Relaxed crystal structures

MnFe3Ga2 (Cmmm), relaxed in r2SCAN:
{"group": "Cmmm", "cell": {"a": 3.482, "b": 11.511, "c": 3.83}, "sites": [["Mn", "2a", 0, 0, 0], ["Fe", "2c", 0.5, 0, 0.5], ["Fe", "4j", 0, 0.1664, 0.5], ["Ga", "4i", 0, 0.3386, 0]]}

TcFe3Ga2 (Cmmm), relaxed in r2SCAN:
{"group": "Cmmm", "cell": {"a": 3.349, "b": 12.083, "c": 3.885}, "sites": [["Tc", "2a", 0, 0, 0], ["Fe", "2c", 0.5, 0, 0.5], ["Fe", "4j", 0, 0.1746, 0.5], ["Ga", "4i", 0, 0.3381, 0]]}

MnFe3In2 (Cmmm), relaxed in r2SCAN:
{"group": "Cmmm", "cell": {"a": 3.877, "b": 11.893, "c": 3.998}, "sites": [["Mn", "2a", 0, 0, 0], ["Fe", "2c", 0.5, 0, 0.5], ["Fe", "4j", 0, 0.1547, 0.5], ["In", "4i", 0, 0.3395, 0]]}

TcFe3Al2 (Cmmm), relaxed in r2SCAN:
{"group": "Cmmm", "cell": {"a": 3.217, "b": 12.053, "c": 4.031}, "sites": [["Tc", "2a", 0, 0, 0], ["Fe", "2c", 0.5, 0, 0.5], ["Fe", "4j", 0, 0.1718, 0.5], ["Al", "4i", 0, 0.3383, 0]]}

WFe3Al2 (Cmmm), relaxed in r2SCAN:
{"group": "Cmmm", "cell": {"a": 4.086, "b": 12.113, "c": 2.937}, "sites": [["W", "2a", 0, 0, 0], ["Fe", "2c", 0.5, 0, 0.5], ["Fe", "4j", 0, 0.1627, 0.5], ["Al", "4i", 0, 0.3316, 0]]}
